Relaxed structures from a DFT study of the hcp Ru(0001) / 7.2 O atoms per nm² / CsCl-type RuAl(110) junction

They can include metastable forms and reference structures, such as a clean host or a free molecule. Learned potentials proposed many of the starting structures, and made any amorphous part.

One of the parted halves (7 Al, 7 O and 82 Ru atoms), relaxed in r2SCAN with the first 30 atoms held:
96
Lattice="7.231 0 0 2.4955 13.5281 0 0 0 33" pbc="T T F"
Ru 4.129 0.6 6.5
Ru 6.705 1.501 6.5
Ru 2.051 2.403 6.5
Ru 4.628 3.305 6.5
Ru 7.204 4.207 6.5
Ru 2.55 5.109 6.5
Ru 5.127 6.011 6.5
Ru 7.704 6.913 6.5
Ru 3.049 7.815 6.5
Ru 5.626 8.716 6.5
Ru 8.203 9.618 6.5
Ru 3.548 10.52 6.5
Ru 6.125 11.422 6.5
Ru 8.702 12.324 6.5
Ru 4.048 13.226 6.5
Ru 7.23 0.002 8.614
Ru 2.576 0.903 8.614
Ru 5.153 1.805 8.614
Ru 7.73 2.707 8.614
Ru 3.075 3.609 8.614
Ru 5.652 4.511 8.614
Ru 8.229 5.413 8.614
Ru 3.574 6.315 8.614
Ru 6.151 7.217 8.614
Ru 8.728 8.118 8.614
Ru 4.073 9.02 8.614
Ru 6.65 9.922 8.614
Ru 9.227 10.824 8.614
Ru 4.573 11.726 8.614
Ru 7.149 12.628 8.614
Ru 4.129 0.599 10.749
Ru 6.708 1.504 10.724
Ru 2.055 2.394 10.737
Ru 4.623 3.299 10.726
Ru 7.203 4.208 10.717
Ru 2.553 5.101 10.706
Ru 5.131 6.016 10.711
Ru 7.697 6.917 10.71
Ru 3.048 7.815 10.712
Ru 5.626 8.722 10.722
Ru 8.203 9.629 10.724
Ru 3.548 10.526 10.733
Ru 8.702 12.326 10.746
Ru 4.054 13.227 10.73
Ru 6.13 11.432 10.753
Ru 5.65 4.503 12.814
Ru 8.224 5.416 12.811
Ru 3.569 6.32 12.816
Ru 6.147 7.222 12.839
Ru 8.717 8.128 12.819
Ru 4.073 9.014 12.838
Ru 0.019 0.011 12.853
Ru 2.587 0.893 12.917
Ru 5.163 1.798 12.865
Ru 0.503 2.699 12.853
Ru 3.063 3.592 12.862
Ru 6.645 9.923 12.864
Ru 9.221 10.832 12.89
Ru 4.578 11.733 12.867
Ru 7.162 12.617 12.9
Ru 4.179 0.604 14.938
Ru 6.759 1.548 14.918
Ru 4.622 3.311 14.918
Ru 7.199 4.244 14.908
Ru 2.538 5.107 14.899
Ru 5.108 5.988 14.918
Ru 7.709 6.905 14.93
Ru 3.04 7.806 14.936
Ru 3.585 10.434 14.906
Ru 8.737 12.316 14.913
Ru 4.054 13.26 14.916
Ru 2.068 2.365 15.039
Ru 5.61 8.731 14.964
Ru 8.192 9.632 14.95
Ru 6.114 11.415 15.009
O 5.262 0.414 16.987
Ru 5.754 4.617 16.957
Ru 8.17 5.427 16.974
Ru 3.581 6.334 16.959
Ru 6.154 7.099 16.962
Ru 1.545 7.961 16.982
Ru 7.645 2.826 17.08
Al 3.095 3.776 17.144
Ru 4.007 8.769 17.077
Al 5.206 2.132 17.245
Al 4.481 11.665 17.236
Al 9.154 10.507 17.26
Al 6.983 12.433 17.267
Al 6.603 9.659 17.352
O 2.796 12.008 17.367
Al 2.415 1.093 17.69
O 5.43 12.972 18.035
O 3.64 2.311 18.128
O 5.038 10.205 18.085
O 7.627 10.997 18.089
O 0.926 1.637 18.418

One of the parted halves (32 Al and 32 Ru atoms), relaxed in r2SCAN with the first 32 atoms held:
64
Lattice="7.231 0 0 2.4955 13.5281 0 0 0 33" pbc="T T F"
Al 4.785 0.293 23.843
Ru 7.201 1.139 23.843
Al 2.386 1.984 23.843
Ru 4.801 2.83 23.843
Al 7.217 3.675 23.843
Ru 2.402 4.521 23.843
Al 4.817 5.366 23.843
Ru 7.233 6.212 23.843
Al 2.418 7.057 23.843
Ru 4.833 7.903 23.843
Al 7.249 8.748 23.843
Ru 2.434 9.594 23.843
Al 4.849 10.439 23.843
Ru 7.265 11.285 23.843
Al 2.45 12.13 23.843
Ru 4.865 12.976 23.843
Al 1.17 0.293 25.975
Ru 3.586 1.139 25.975
Al 6.001 1.984 25.975
Ru 1.186 2.83 25.975
Al 3.602 3.675 25.975
Ru 6.017 4.521 25.975
Al 1.202 5.366 25.975
Ru 3.618 6.212 25.975
Al 6.033 7.057 25.975
Ru 8.449 7.903 25.975
Al 3.634 8.748 25.975
Ru 6.049 9.594 25.975
Al 8.465 10.439 25.975
Ru 3.65 11.285 25.975
Al 6.065 12.13 25.975
Ru 8.481 12.976 25.975
Al 4.787 0.298 19.618
Ru 7.203 1.145 19.607
Al 2.389 1.989 19.618
Ru 4.806 2.834 19.607
Al 7.222 3.681 19.619
Ru 2.406 4.526 19.607
Al 4.822 5.371 19.619
Ru 7.238 6.217 19.606
Al 2.422 7.063 19.618
Ru 4.838 7.907 19.606
Al 7.253 8.753 19.619
Ru 2.437 9.6 19.607
Al 4.853 10.444 19.618
Ru 7.268 11.289 19.607
Al 2.453 12.136 19.619
Ru 4.868 12.981 19.606
Al 1.172 0.296 21.735
Ru 3.587 1.142 21.734
Al 6.003 1.987 21.736
Ru 1.188 2.832 21.734
Al 3.604 3.678 21.736
Ru 6.02 4.523 21.735
Al 1.204 5.368 21.736
Ru 3.62 6.214 21.735
Al 6.035 7.059 21.735
Ru 8.451 7.905 21.735
Al 3.636 8.751 21.735
Ru 6.051 9.597 21.735
Al 8.466 10.442 21.736
Ru 3.651 11.287 21.735
Al 6.066 12.133 21.735
Ru 8.482 12.979 21.735

One of the parted halves (31 Al and 32 Ru atoms, net moment 3 μB), relaxed in r2SCAN with the first 32 atoms held:
63
Lattice="7.231 0 0 2.4955 13.5281 0 0 0 33" pbc="T T F"
Al 4.785 0.293 23.843
Ru 7.201 1.139 23.843
Al 2.386 1.984 23.843
Ru 4.801 2.83 23.843
Al 7.217 3.675 23.843
Ru 2.402 4.521 23.843
Al 4.817 5.366 23.843
Ru 7.233 6.212 23.843
Al 2.418 7.057 23.843
Ru 4.833 7.903 23.843
Al 7.249 8.748 23.843
Ru 2.434 9.594 23.843
Al 4.849 10.439 23.843
Ru 7.265 11.285 23.843
Al 2.45 12.13 23.843
Ru 4.865 12.976 23.843
Al 1.17 0.293 25.975
Ru 3.586 1.139 25.975
Al 6.001 1.984 25.975
Ru 1.186 2.83 25.975
Al 3.602 3.675 25.975
Ru 6.017 4.521 25.975
Al 1.202 5.366 25.975
Ru 3.618 6.212 25.975
Al 6.033 7.057 25.975
Ru 8.449 7.903 25.975
Al 3.634 8.748 25.975
Ru 6.049 9.594 25.975
Al 8.465 10.439 25.975
Ru 3.65 11.285 25.975
Al 6.065 12.13 25.975
Ru 8.481 12.976 25.975
Al 2.197 1.981 19.532
Al 2.641 12.136 19.532
Ru 2.41 4.506 19.595
Al 4.817 5.261 19.636
Ru 7.21 6.267 19.601
Al 2.419 7.059 19.591
Ru 4.858 7.85 19.6
Al 7.251 8.856 19.636
Ru 2.427 9.611 19.595
Ru 7.004 1.14 19.686
Ru 4.778 2.595 19.739
Al 7.22 3.721 19.654
Al 4.848 10.396 19.654
Ru 7.291 11.522 19.739
Ru 5.065 12.977 19.685
Ru 3.633 1.137 21.573
Ru 8.435 12.978 21.574
Al 1.171 0.294 21.739
Ru 1.2 2.821 21.727
Ru 6.014 4.514 21.73
Al 1.204 5.361 21.721
Ru 3.62 6.222 21.723
Al 6.033 7.058 21.746
Ru 8.447 7.893 21.722
Al 3.632 8.754 21.721
Ru 6.053 9.601 21.731
Ru 3.636 11.294 21.727
Al 6.045 2.005 21.849
Al 3.581 3.705 21.759
Al 8.486 10.41 21.759
Al 6.022 12.11 21.849
